Relaxed structures from a DFT study of these cases:
- the reaction SiMe3(NHSiMe3) → C6H18NSi2* + H* (by C-H scission, with the H going to the surface's N; SiMe3(NHSiMe3) = hexamethyldisilazane) on bare TiN(100)
- the reaction SiMe3(NHSiMe3) → SiMe3* + NHSiMe3* (SiMe3(NHSiMe3) = hexamethyldisilazane) on bare TiN(100)
- hexamethyldisilazane adsorbed on bare TiN(100)
- the reaction SiMe3(NHSiMe3) → hmds* + H* (by N-H scission, with the H going to the surface's N; SiMe3(NHSiMe3) = hexamethyldisilazane) on bare TiN(100)

They can include metastable forms and reference structures, such as a clean host or a free molecule. Learned potentials proposed many of the starting structures, and made any amorphous part.

A slab (C6H19N53Si2Ti52), relaxed in r2SCAN+rVV10 with the first 52 atoms held:
132
Lattice="10.77 0 0 0 10.77 0 0 0 30" pbc="T T F"
N 0 0 6
Ti 2.071 0.414 6
N 4.142 0.828 6
Ti 6.214 1.243 6
N 8.285 1.657 6
Ti 10.356 2.071 6
N 1.657 2.485 6
Ti 3.728 2.9 6
N 5.799 3.314 6
Ti 7.87 3.728 6
N 9.942 4.142 6
Ti 1.243 4.557 6
N 3.314 4.971 6
Ti 5.385 5.385 6
N 7.456 5.799 6
Ti 9.527 6.214 6
N 0.828 6.628 6
Ti 2.9 7.042 6
N 4.971 7.456 6
Ti 7.042 7.87 6
N 9.113 8.285 6
Ti 0.414 8.699 6
N 2.485 9.113 6
Ti 4.557 9.527 6
N 6.628 9.942 6
Ti 8.699 10.356 6
Ti 0 0 8.112
N 2.071 0.414 8.112
Ti 4.142 0.828 8.112
N 6.214 1.243 8.112
Ti 8.285 1.657 8.112
N 10.356 2.071 8.112
Ti 1.657 2.485 8.112
N 3.728 2.9 8.112
Ti 5.799 3.314 8.112
N 7.87 3.728 8.112
Ti 9.942 4.142 8.112
N 1.243 4.557 8.112
Ti 3.314 4.971 8.112
N 5.385 5.385 8.112
Ti 7.456 5.799 8.112
N 9.527 6.214 8.112
Ti 0.828 6.628 8.112
N 2.9 7.042 8.112
Ti 4.971 7.456 8.112
N 7.042 7.87 8.112
Ti 9.113 8.285 8.112
N 0.414 8.699 8.112
Ti 2.485 9.113 8.112
N 4.557 9.527 8.112
Ti 6.628 9.942 8.112
N 8.699 10.356 8.112
N 10.767 -0.001 10.237
Ti 2.082 0.415 10.225
N 4.148 0.822 10.242
Ti 6.22 1.218 10.246
N 8.282 1.656 10.232
Ti 10.348 2.069 10.223
N 1.655 2.485 10.236
Ti 3.731 2.894 10.228
N 5.799 3.315 10.232
Ti 7.872 3.717 10.221
N 9.941 4.142 10.232
Ti 1.241 4.555 10.215
N 3.314 4.97 10.236
Ti 5.383 5.411 10.221
N 7.456 5.801 10.236
Ti 9.521 6.209 10.209
N 0.832 6.628 10.235
Ti 2.929 7.054 10.225
Ti 7.007 7.884 10.239
N 9.109 8.286 10.234
Ti 0.422 8.701 10.225
N 2.491 9.117 10.238
Ti 4.573 9.509 10.243
N 4.969 7.459 10.26
N 6.626 9.938 10.263
Ti 8.676 10.362 10.251
Ti 10.755 0.007 12.229
Ti 4.126 0.927 12.235
Ti 1.64 2.487 12.231
Ti 5.801 3.338 12.215
Ti 9.945 4.148 12.226
Ti 3.293 4.948 12.231
Ti 7.481 5.793 12.228
Ti 0.824 6.612 12.222
Ti 9.148 8.265 12.218
Ti 2.386 9.104 12.224
Ti 8.288 1.685 12.255
N 2.88 7.037 12.348
Ti 6.731 9.957 12.33
N 2.065 0.418 12.389
N 6.21 1.253 12.376
N 10.36 2.079 12.384
N 3.721 2.911 12.405
N 7.874 3.738 12.372
N 1.237 4.556 12.385
N 5.391 5.369 12.389
N 9.532 6.207 12.377
Ti 4.991 7.328 12.425
N 7.056 7.862 12.353
N 0.412 8.691 12.402
N 8.72 10.353 12.415
N 4.531 9.575 12.48
H 4.612 9.352 13.481
H 7.551 2.415 14.437
H 8.798 1.134 14.595
H 8.307 6.941 14.607
C 4.862 7.513 14.634
H 4.793 1.571 14.714
H 7.867 9.619 14.68
H 3.948 8.053 14.931
N 6.886 9.729 14.943
H 4.693 6.479 14.97
C 7.999 1.68 15.115
C 7.763 6.97 15.555
Si 6.298 8.144 15.576
C 4.968 1.069 15.671
H 4.27 0.229 15.752
Si 6.739 0.481 15.826
H 7.419 5.951 15.764
H 8.495 2.257 15.899
H 8.486 7.23 16.334
H 4.71 1.781 16.458
C 5.819 8.28 17.391
H 5.02 9.004 17.571
C 7.171 0.409 17.65
H 5.419 7.3 17.67
H 8.11 10.646 17.823
H 7.315 1.437 17.996
H 6.647 8.505 18.065
H 6.406 10.725 18.276

A slab (C6H19N53Si2Ti52), relaxed in r2SCAN+rVV10 with the first 52 atoms held:
132
Lattice="10.77 0 0 0 10.77 0 0 0 30" pbc="T T F"
N 0 0 6
Ti 2.071 0.414 6
N 4.142 0.828 6
Ti 6.214 1.243 6
N 8.285 1.657 6
Ti 10.356 2.071 6
N 1.657 2.485 6
Ti 3.728 2.9 6
N 5.799 3.314 6
Ti 7.87 3.728 6
N 9.942 4.142 6
Ti 1.243 4.557 6
N 3.314 4.971 6
Ti 5.385 5.385 6
N 7.456 5.799 6
Ti 9.527 6.214 6
N 0.828 6.628 6
Ti 2.9 7.042 6
N 4.971 7.456 6
Ti 7.042 7.87 6
N 9.113 8.285 6
Ti 0.414 8.699 6
N 2.485 9.113 6
Ti 4.557 9.527 6
N 6.628 9.942 6
Ti 8.699 10.356 6
Ti 0 0 8.112
N 2.071 0.414 8.112
Ti 4.142 0.828 8.112
N 6.214 1.243 8.112
Ti 8.285 1.657 8.112
N 10.356 2.071 8.112
Ti 1.657 2.485 8.112
N 3.728 2.9 8.112
Ti 5.799 3.314 8.112
N 7.87 3.728 8.112
Ti 9.942 4.142 8.112
N 1.243 4.557 8.112
Ti 3.314 4.971 8.112
N 5.385 5.385 8.112
Ti 7.456 5.799 8.112
N 9.527 6.214 8.112
Ti 0.828 6.628 8.112
N 2.9 7.042 8.112
Ti 4.971 7.456 8.112
N 7.042 7.87 8.112
Ti 9.113 8.285 8.112
N 0.414 8.699 8.112
Ti 2.485 9.113 8.112
N 4.557 9.527 8.112
Ti 6.628 9.942 8.112
N 8.699 10.356 8.112
N 10.767 -0.001 10.241
Ti 2.074 0.417 10.231
N 4.141 0.83 10.241
Ti 6.2 1.281 10.231
N 8.279 1.661 10.244
Ti 10.347 2.071 10.227
N 1.66 2.487 10.242
Ti 3.756 2.898 10.228
Ti 7.838 3.748 10.228
N 9.934 4.141 10.249
Ti 1.246 4.555 10.228
N 3.321 4.969 10.243
Ti 5.414 5.354 10.233
N 7.457 5.8 10.243
Ti 9.502 6.211 10.233
N 0.827 6.624 10.24
Ti 2.909 7.041 10.223
N 4.975 7.449 10.249
Ti 7.05 7.841 10.23
N 9.112 8.282 10.245
Ti 0.408 8.695 10.232
N 2.486 9.113 10.24
Ti 4.559 9.538 10.231
N 6.626 9.944 10.241
Ti 8.694 10.346 10.231
N 5.799 3.315 10.266
Ti 10.765 0.001 12.237
Ti 8.284 1.66 12.238
Ti 1.639 2.485 12.231
Ti 9.95 4.143 12.242
Ti 3.318 4.963 12.237
Ti 0.838 6.622 12.229
Ti 4.964 7.463 12.241
Ti 2.482 9.109 12.235
Ti 6.632 9.935 12.223
Ti 4.134 0.826 12.26
N 3.71 2.896 12.34
N 7.884 3.727 12.342
N 9.553 6.211 12.341
N 7.03 7.89 12.346
Ti 9.12 8.289 12.269
N 2.063 0.413 12.381
N 6.213 1.236 12.357
N 10.352 2.07 12.392
N 1.243 4.554 12.392
N 5.379 5.385 12.371
Ti 7.453 5.805 12.394
N 2.902 7.04 12.388
N 0.42 8.698 12.384
N 4.557 9.52 12.379
N 8.695 10.358 12.381
Ti 5.8 3.302 12.593
H 4.556 0.113 14.516
N 5.823 3.255 14.533
H 9.859 7.827 14.656
H 3.415 1.464 14.837
H 8.34 8.764 14.767
H 7.489 0.503 14.869
H 6.128 4.154 14.896
Si 7.861 6.278 14.965
C 8.878 7.886 15.15
C 4.253 0.885 15.239
H 9.898 4.872 15.322
Si 5.684 2.014 15.711
H 5.807 7.493 15.689
C 7.227 0.946 15.837
H 8.449 3.967 15.763
C 8.923 4.951 15.819
H 3.869 0.326 16.098
H 5.633 5.795 16.114
C 6.349 6.62 16.072
H 8.09 1.527 16.175
H 9.097 8.111 16.2
H 7.09 0.121 16.543
H 9.118 5.176 16.873
H 6.649 6.85 17.1
C 5.351 2.773 17.388
H 4.415 3.339 17.387
H 6.153 3.463 17.666
H 5.283 2.013 18.17
